Computed properties of RbLiTeO4 (I-4)

RbLiTeO4 was built from RbLiWO4 (I-4; itself a constructed crystal) by replacing W by Te.

We optimised the atoms and lattice with plane-wave r2SCAN in our DFT code, keeping the symmetry. We then ran the hybrid HSE06 (VASP) on the result. For comparison we relaxed it with PBEsol (our DFT code) and the machine-learned potential PET-OMat-S+D3(BJ).

Computing times, on virtual CPUs of a shared AMD EPYC server
Method | k-points | One run
r2SCAN (our DFT code) | 6×6×6 | 58 s on 1 CPU
PBEsol (our DFT code) | 6×6×6 | 33 s on 1 CPU
r2SCAN+D3(BJ)-ATM (our DFT code) | 6×6×6 | 34 s on 1 CPU
HSE06 (VASP) | 3×3×3 | not given
DD-PBE0 (our DFT code) | 3×3×3 | 43 s on 1 CPU
HSE06+BSE (VASP) | 5×5×5 | not given
PET-OMat-S+D3(BJ) | n/a | under 1 s on 1 CPU
One run is the wall time to compute the 7-atom cell from scratch, at fixed geometry with those k-points, plus any analysis of its bands, orbitals and charges, which differs between methods. One run of DD-PBE0 (our DFT code) leaves out the run for its permittivity. The time of a method with +BSE in its name includes its semilocal bands and screening, but not the run whose gap it borrows.

Spin-orbit coupling is left out of the properties listed below, though the crystal holds Te.

Tetragonal, I-4 (No. 82), with a = 5.807 Å, c = 7.673 Å
Li 2d (1/2, 0, 1/4)
O 8g (0.227, 0.119, 0.363)
Rb 2a (0, 0, 0)
Te 2b (0, 0, 1/2)

Te has 4 O at 1.82 Å.

Property | Method and value
Band gap (eV) | r2SCAN gives 3.72, HSE06 gives 4.94, PBEsol gives 3.03
Formation energy (eV/atom) | r2SCAN gives −1.561, PBEsol gives −1.468
Volume per atom (Å³) | r2SCAN gives 18.48, PBEsol gives 18.39, PET-OMat-S+D3(BJ) gives 18.48
Mean static permittivity | r2SCAN gives 5.1, PBEsol gives 5.6
Bulk modulus (GPa) | PBEsol gives 24, PET-OMat-S+D3(BJ) gives 25
Harmonic-mean electron mass (m_e) | r2SCAN gives 0.688, PBEsol gives 0.689
Mean electronic permittivity | r2SCAN gives 2.50, PBEsol gives 2.67
Shear modulus (GPa) | PBEsol gives 13, PET-OMat-S+D3(BJ) gives 14
Debye temperature from elasticity (K) | PBEsol gives 241, PET-OMat-S+D3(BJ) gives 241

In r2SCAN the gap is direct; the valence edge is mainly O p. The hybrid DD-PBE0 in our DFT code disagrees on the band gap, giving 7.29 eV. Excitons were added by the Bethe-Salpeter equation (HSE06+BSE, in VASP), on PBEsol bands moved rigidly to the gap of HSE06. In tests, such excitons' binding energies lay up to 35% above those of published calculations. The ions are held still. In a polar crystal their screening weakens the real binding, at times severalfold if it is well under 1 eV. HSE06's gap is often 1 to 3 eV too narrow in a wide-gap crystal, and about 1 eV in a thin film, which puts the excitons too low by as much, and an index up to 15% too high. In HSE06+BSE, the lowest direct exciton's binding energy is 2.43 eV and the lowest bright exciton's energy is 3.44 eV. The binding energy counts from the smallest direct gap, and that exciton is dark or weak.

At 0 K, r2SCAN finds no imaginary vibration at the zone centre.